Relaxed structures from a DFT study of the reaction Mg-O-H* + Hf(NMe2)4 → Mg-O-Hf(NMe2)3* + HNMe2 (next cycle's ligand exchange; following O-H* + MgCp2 → O-Mg(C5H5)* + CpH and then O-Mg(C5H5)* + H2O → O-Mg(OH)* + CpH; the grafted Mg is bonded to two O and one OH of the surface) on α-cristobalite SiO2(101) with 4.9 single silanols per nm²

They can include metastable forms and reference structures, such as a clean host or a free molecule. Learned potentials proposed many of the starting structures, and made any amorphous part.

A slab (C6H33HfMgN3O65Si32), relaxed in r2SCAN+rVV10 with the first 40 atoms held:
141
Lattice="12.8567 0 0 -2.0524 12.6918 0 0 0 27.5" pbc="T T F"
H 7.08 2.814 6
H 3.353 5.987 6
H -0.375 9.16 6
H 8.755 12.333 6
H 1.73 0.184 6.474
H 10.859 3.357 6.474
H 7.132 6.53 6.474
H 3.405 9.703 6.474
O 5.86 1.102 7.332
O 2.133 4.275 7.332
O 11.262 7.448 7.332
O 7.535 10.621 7.332
Si 6.589 2.542 7.355
Si 2.862 5.715 7.355
Si -0.866 8.888 7.355
Si 8.264 12.061 7.355
Si 2.254 0.294 7.843
O 9.266 0.518 7.774
Si 11.383 3.467 7.843
O 5.539 3.691 7.774
Si 7.656 6.64 7.843
O 1.812 6.864 7.774
Si 3.929 9.813 7.843
O 10.942 10.037 7.774
O 0 2.816 7.898
O 9.129 5.989 7.898
O 5.402 9.162 7.898
O 1.675 12.335 7.898
Si 5.232 0.017 8.345
O 2.383 1.84 8.29
Si 1.505 3.19 8.345
O 11.512 5.013 8.29
Si 10.634 6.363 8.345
O 7.785 8.186 8.29
Si 6.907 9.536 8.345
O 4.058 11.358 8.29
O 7.806 2.577 8.414
O 4.078 5.75 8.414
O 0.351 8.923 8.414
O 9.48 12.096 8.414
Si 9.11 1.721 8.85
O 10.407 2.679 8.865
Si 5.378 4.895 8.855
O 6.68 5.85 8.862
Si 1.65 8.063 8.852
O 2.953 9.019 8.862
Si 10.778 11.236 8.855
O -0.777 12.193 8.862
O 5.216 0.639 9.844
O 1.512 3.844 9.814
O 10.65 7.01 9.822
O 6.95 10.181 9.82
O 1.464 7.452 10.334
O 10.561 10.656 10.345
O 8.947 1.15 10.356
O 5.204 4.342 10.364
O 9.16 5.383 11.245
O 5.424 8.553 11.213
Si 6.248 9.943 11.241
Si 4.506 0.441 11.286
O 0.053 2.198 11.253
Si 0.833 3.621 11.254
Si 9.964 6.79 11.258
O 1.637 11.747 11.294
O 5.245 11.178 11.54
O 3.579 1.708 11.649
O -0.197 4.83 11.565
O 8.951 8.008 11.576
Si 9.412 1.397 11.889
Si 5.649 4.583 11.905
Si 1.909 7.725 11.869
Si 11.052 10.867 11.878
O -0.362 10.215 12.114
O 10.868 0.797 12.211
O 7.115 3.969 12.192
O 3.382 7.117 12.16
O 2.028 9.293 12.17
O -1.682 12.44 12.222
O 9.49 2.962 12.254
O 5.78 6.158 12.259
O 5.697 0.41 12.419
Si 12.438 1.14 12.396
O 1.987 3.675 12.375
Si 8.666 4.343 12.391
O 11.111 6.802 12.399
Si 4.921 7.519 12.366
O 7.372 9.962 12.403
Si 1.173 10.657 12.443
Si -0.412 5.943 12.725
Si 8.715 9.113 12.738
Si 5.022 12.307 12.658
O 8.323 0.613 12.813
Si 3.309 2.836 12.8
O 0.853 6.943 12.821
O 9.965 10.127 12.834
O 4.583 3.841 12.856
O 5.173 8.249 13.814
O -0.129 1.793 13.86
O 8.933 5.014 13.855
O 1.439 11.211 13.888
H 0.799 1.785 14.148
H 9.857 4.994 14.148
O -0.757 5.204 14.139
H 6.081 8.173 14.142
O 8.365 8.369 14.147
O 4.718 11.537 14.106
O 2.939 2.204 14.227
H 5.04 10.626 14.185
H -0.328 4.358 14.31
H 8.744 7.494 14.29
H 3.681 1.799 14.784
Mg 2.827 11.972 14.853
H 7.829 1.971 15.354
O 4.829 1.103 15.541
H 9.197 1.013 15.947
C 8.416 1.728 16.242
H 4.267 9.515 16.542
H 8.918 2.647 16.575
H 5.339 10.913 16.777
H 1.815 9.83 16.884
N 3.288 11.368 16.905
C 4.407 10.448 17.106
Hf 5.579 0.792 17.243
H 1.198 11.442 17.246
N 7.561 1.185 17.281
C 2.044 10.768 17.407
H 2.71 1.342 17.568
H 4.525 10.168 18.162
H 9.096 0.136 18.293
C 8.292 0.86 18.488
H 2.098 10.55 18.482
C 2.992 1.592 18.595
N 4.422 1.426 18.799
H 2.675 2.629 18.776
H 8.748 1.747 18.951
H 7.629 0.406 19.238
H 2.409 0.947 19.27
C 4.812 1.82 20.135
H 5.892 1.719 20.273
H 4.55 2.867 20.341
H 4.317 1.205 20.901

A slab (C6H33HfMgN3O65Si32), relaxed in r2SCAN+rVV10 with the first 40 atoms held:
141
Lattice="12.8567 0 0 -2.0524 12.6918 0 0 0 27.5" pbc="T T F"
H 7.08 2.814 6
H 3.353 5.987 6
H -0.375 9.16 6
H 8.755 12.333 6
H 1.73 0.184 6.474
H 10.859 3.357 6.474
H 7.132 6.53 6.474
H 3.405 9.703 6.474
O 5.86 1.102 7.332
O 2.133 4.275 7.332
O 11.262 7.448 7.332
O 7.535 10.621 7.332
Si 6.589 2.542 7.355
Si 2.862 5.715 7.355
Si -0.866 8.888 7.355
Si 8.264 12.061 7.355
Si 2.254 0.294 7.843
O 9.266 0.518 7.774
Si 11.383 3.467 7.843
O 5.539 3.691 7.774
Si 7.656 6.64 7.843
O 1.812 6.864 7.774
Si 3.929 9.813 7.843
O 10.942 10.037 7.774
O 0 2.816 7.898
O 9.129 5.989 7.898
O 5.402 9.162 7.898
O 1.675 12.335 7.898
Si 5.232 0.017 8.345
O 2.383 1.84 8.29
Si 1.505 3.19 8.345
O 11.512 5.013 8.29
Si 10.634 6.363 8.345
O 7.785 8.186 8.29
Si 6.907 9.536 8.345
O 4.058 11.358 8.29
O 7.806 2.577 8.414
O 4.078 5.75 8.414
O 0.351 8.923 8.414
O 9.48 12.096 8.414
Si 9.109 1.722 8.849
O 10.407 2.679 8.865
Si 5.378 4.895 8.855
O 6.681 5.85 8.862
Si 1.649 8.063 8.853
O 2.953 9.019 8.862
Si 10.778 11.236 8.855
O -0.778 12.194 8.862
O 5.216 0.638 9.844
O 1.514 3.841 9.816
O 10.649 7.01 9.822
O 6.951 10.18 9.82
O 1.463 7.453 10.335
O 10.562 10.656 10.345
O 8.942 1.151 10.355
O 5.205 4.342 10.364
O 9.164 5.377 11.244
O 5.425 8.55 11.21
Si 6.248 9.94 11.24
Si 4.506 0.437 11.286
O 0.055 2.193 11.25
Si 0.836 3.614 11.256
Si 9.965 6.786 11.258
O 1.64 11.741 11.292
O 5.243 11.174 11.537
O -0.193 4.823 11.569
O 8.95 8.002 11.581
O 3.578 1.702 11.651
Si 9.409 1.392 11.887
Si 5.65 4.581 11.905
Si 1.91 7.723 11.871
Si 11.052 10.865 11.878
O -0.361 10.213 12.115
O 10.865 0.79 12.2
O 7.116 3.967 12.191
O 3.383 7.115 12.159
O 2.027 9.29 12.177
O -1.682 12.438 12.226
O 9.49 2.957 12.258
O 5.781 6.156 12.261
O 5.697 0.408 12.419
Si 12.433 1.137 12.392
O 1.987 3.663 12.382
Si 8.667 4.34 12.391
O 11.114 6.799 12.398
Si 4.922 7.517 12.364
O 7.372 9.959 12.402
Si 1.174 10.655 12.444
Si -0.41 5.939 12.726
Si 8.715 9.111 12.739
Si 5.021 12.301 12.656
O 8.322 0.607 12.811
Si 3.314 2.829 12.804
O 0.856 6.937 12.822
O 9.965 10.124 12.834
O 4.585 3.837 12.854
O 5.173 8.25 13.812
O -0.146 1.793 13.856
O 8.936 5.011 13.855
O 1.438 11.214 13.888
H 9.859 4.992 14.147
O -0.758 5.202 14.141
H 6.082 8.177 14.137
O 8.365 8.369 14.15
O 4.715 11.53 14.102
H 0.778 1.778 14.154
O 2.954 2.197 14.234
H 5.029 10.617 14.178
H -0.33 4.356 14.313
H 8.74 7.492 14.291
H 3.693 1.8 14.798
Mg 2.824 11.971 14.858
H 7.861 2.005 15.299
O 4.838 1.094 15.573
H 9.237 1.01 15.803
C 8.474 1.718 16.155
H 8.997 2.617 16.511
H 4.265 9.476 16.478
H 5.371 10.844 16.729
H 1.818 9.844 16.89
N 3.331 11.343 16.893
C 4.433 10.394 17.06
Hf 5.664 0.759 17.237
N 7.649 1.139 17.198
H 1.254 11.467 17.294
C 2.086 10.767 17.42
H 2.811 1.303 17.757
H 9.204 0.024 18.104
H 4.556 10.089 18.108
C 8.418 0.748 18.362
H 2.164 10.531 18.489
C 3.163 1.55 18.763
N 4.602 1.383 18.863
H 8.902 1.606 18.85
H 2.86 2.586 18.969
H 7.776 0.266 19.113
H 2.63 0.903 19.474
H 6.175 1.673 20.227
C 5.089 1.773 20.169
H 4.842 2.82 20.397
H 4.651 1.155 20.967
